Relaxed surfaces of Ir4SiAs4Rb4Ge3Pt4 (P4mm)

Miller indices refer to the conventional cell with roughly a = 5.7 Å, c = 14.3 Å. A slab's termination, or an adsorbate's site, needn't be the most stable one. Unless it was free, the lattice is the bulk crystal's, which may come from another functional.

A (001) slab (4 As, 3 Ge, 4 Ir, 4 Pt, 4 Rb and 1 Si atoms), relaxed in r2SCAN with the first 6 atoms held:
20
Lattice="5.746 0 0 0 5.746 0 0 0 30.0243" pbc="T T F"
Si 0 0 12.666
As 2.873 2.873 12.731
Rb 2.873 0 14.865
Rb 0 2.873 14.865
As 0 0 17.008
Ge 2.873 2.873 16.994
Rb 0 0 8.248
As 2.873 0 10.046
As 0 2.873 10.046
Ir 1.424 1.424 11.416
Ir 4.322 1.424 11.416
Ir 1.424 4.322 11.416
Ir 4.322 4.322 11.416
Pt 1.436 1.436 18.436
Pt 4.31 1.436 18.436
Pt 1.436 4.31 18.436
Pt 4.31 4.31 18.436
Ge 2.873 0 19.89
Ge 0 2.873 19.89
Rb 2.873 2.873 21.697

A (001) slab (4 As, 3 Ge, 4 Ir, 4 Pt, 4 Rb and 1 Si atoms), relaxed in r2SCAN with the first 8 atoms held:
20
Lattice="5.746 0 0 0 5.746 0 0 0 27.8359" pbc="T T F"
Ir 1.424 1.424 11.411
Ir 4.322 1.424 11.411
Ir 1.424 4.322 11.411
Ir 4.322 4.322 11.411
Si 0 0 12.666
As 2.873 2.873 12.731
Rb 2.873 0 14.865
Rb 0 2.873 14.865
Rb 0 0 8.186
Rb 2.873 2.873 8.221
As 2.873 0 10.043
As 0 2.873 10.043
Ge 2.873 2.873 16.995
As 0 0 17.062
Pt 1.443 1.443 18.464
Pt 4.303 1.443 18.464
Pt 1.443 4.303 18.464
Pt 4.303 4.303 18.464
Ge 2.873 0 19.939
Ge 0 2.873 19.939

A (001) slab with C added as an adsorbate (4 As, 1 C, 3 Ge, 4 Ir, 4 Pt, 4 Rb and 1 Si atoms), relaxed in r2SCAN with the first 17 atoms held:
21
Lattice="5.746 0 0 0 5.746 0 0 0 30.0243" pbc="T T F"
Rb 0 0 6.993
As 2.873 0 8.791
As 0 2.873 8.791
Ir 1.424 1.424 10.161
Ir 4.322 1.424 10.161
Ir 1.424 4.322 10.161
Ir 4.322 4.322 10.161
Si 0 0 11.416
As 2.873 2.873 11.481
Rb 2.873 0 13.615
Rb 0 2.873 13.615
Ge 2.873 2.873 15.744
As 0 0 15.758
Pt 1.437 1.437 17.191
Pt 4.309 1.437 17.191
Pt 1.437 4.309 17.191
Pt 4.309 4.309 17.191
Ge 2.819 0.112 18.833
Ge 0.112 2.819 18.833
C 1.469 1.469 19.355
Rb 3.174 3.174 20.821

A (001) slab with C added as an adsorbate (4 As, 1 C, 3 Ge, 4 Ir, 4 Pt, 4 Rb and 1 Si atoms), relaxed in r2SCAN with the first 17 atoms held:
21
Lattice="5.746 0 0 0 5.746 0 0 0 30.0243" pbc="T T F"
Rb 0 0 6.993
As 2.873 0 8.791
As 0 2.873 8.791
Ir 1.424 1.424 10.161
Ir 4.322 1.424 10.161
Ir 1.424 4.322 10.161
Ir 4.322 4.322 10.161
Si 0 0 11.416
As 2.873 2.873 11.481
Rb 2.873 0 13.615
Rb 0 2.873 13.615
Ge 2.873 2.873 15.744
As 0 0 15.758
Pt 1.437 1.437 17.191
Pt 4.309 1.437 17.191
Pt 1.437 4.309 17.191
Pt 4.309 4.309 17.191
Ge 2.873 0 18.635
Ge 0 2.873 18.729
C 0 2.875 20.523
Rb 2.873 2.874 20.994

A (001) slab (4 As, 3 Ge, 4 Ir, 4 Pt, 4 Rb and 1 Si atoms), relaxed in r2SCAN with the first 17 atoms held:
20
Lattice="5.746 0 0 0 5.746 0 0 0 30.0243" pbc="T T F"
Rb 0 0 6.993
As 2.873 0 8.791
As 0 2.873 8.791
Ir 1.424 1.424 10.161
Ir 4.322 1.424 10.161
Ir 1.424 4.322 10.161
Ir 4.322 4.322 10.161
Si 0 0 11.416
As 2.873 2.873 11.481
Rb 2.873 0 13.615
Rb 0 2.873 13.615
Ge 2.873 2.873 15.744
As 0 0 15.758
Pt 1.437 1.437 17.191
Pt 4.309 1.437 17.191
Pt 1.437 4.309 17.191
Pt 4.309 4.309 17.191
Ge 5.744 2.874 18.636
Ge 2.874 5.744 18.636
Rb 2.87 2.87 20.441

A (001) slab with CH3 added as an adsorbate (4 As, 1 C, 3 Ge, 3 H, 4 Ir, 4 Pt, 4 Rb and 1 Si atoms), relaxed in r2SCAN with the first 17 atoms held:
24
Lattice="5.746 0 0 0 5.746 0 0 0 30.0243" pbc="T T F"
Rb 0 0 6.993
As 2.873 0 8.791
As 0 2.873 8.791
Ir 1.424 1.424 10.161
Ir 4.322 1.424 10.161
Ir 1.424 4.322 10.161
Ir 4.322 4.322 10.161
Si 0 0 11.416
As 2.873 2.873 11.481
Rb 2.873 0 13.615
Rb 0 2.873 13.615
Ge 2.873 2.873 15.744
As 0 0 15.758
Pt 1.437 1.437 17.191
Pt 4.309 1.437 17.191
Pt 1.437 4.309 17.191
Pt 4.309 4.309 17.191
Ge 2.918 0 18.64
Ge 5.707 2.873 18.612
Rb 2.667 2.871 20.46
H 4.434 0.864 20.636
H 4.442 4.877 20.63
C 3.772 5.741 20.584
H 3.082 5.736 21.439

A (001) slab with CH3 added as an adsorbate (4 As, 1 C, 3 Ge, 3 H, 4 Ir, 4 Pt, 4 Rb and 1 Si atoms), relaxed in r2SCAN with the first 17 atoms held:
24
Lattice="5.746 0 0 0 5.746 0 0 0 30.0243" pbc="T T F"
Rb 0 0 6.993
As 2.873 0 8.791
As 0 2.873 8.791
Ir 1.424 1.424 10.161
Ir 4.322 1.424 10.161
Ir 1.424 4.322 10.161
Ir 4.322 4.322 10.161
Si 0 0 11.416
As 2.873 2.873 11.481
Rb 2.873 0 13.615
Rb 0 2.873 13.615
Ge 2.873 2.873 15.744
As 0 0 15.758
Pt 1.437 1.437 17.191
Pt 4.309 1.437 17.191
Pt 1.437 4.309 17.191
Pt 4.309 4.309 17.191
Ge 2.873 0 18.64
Ge 0 2.87 18.609
Rb 2.873 2.92 20.26
C 2.873 0.129 20.803
H 1.972 0.67 21.107
H 3.774 0.67 21.107
H 2.873 4.984 21.426
